Relaxed surfaces of Ti2AgN (P-3m1)

Miller indices refer to the conventional cell with roughly a = 3.0 Å, c = 14.0 Å. A slab's termination, or an adsorbate's site, needn't be the most stable one. Unless it was free, the lattice is the bulk crystal's, which may come from another functional.

A (0001) slab (2 Ag, 2 N and 4 Ti atoms), relaxed in r2SCAN:
8
Lattice="2.9929 0 0 -1.4964 2.5919 0 0 0 26.3722" pbc="T T F"
Ag 1.496 0.864 7.378
Ti 0 1.728 9.647
N 0 0 10.804
Ti 1.496 0.864 11.96
Ti 0 1.728 14.412
N 0 0 15.568
Ti 1.496 0.864 16.725
Ag 0 1.728 18.994
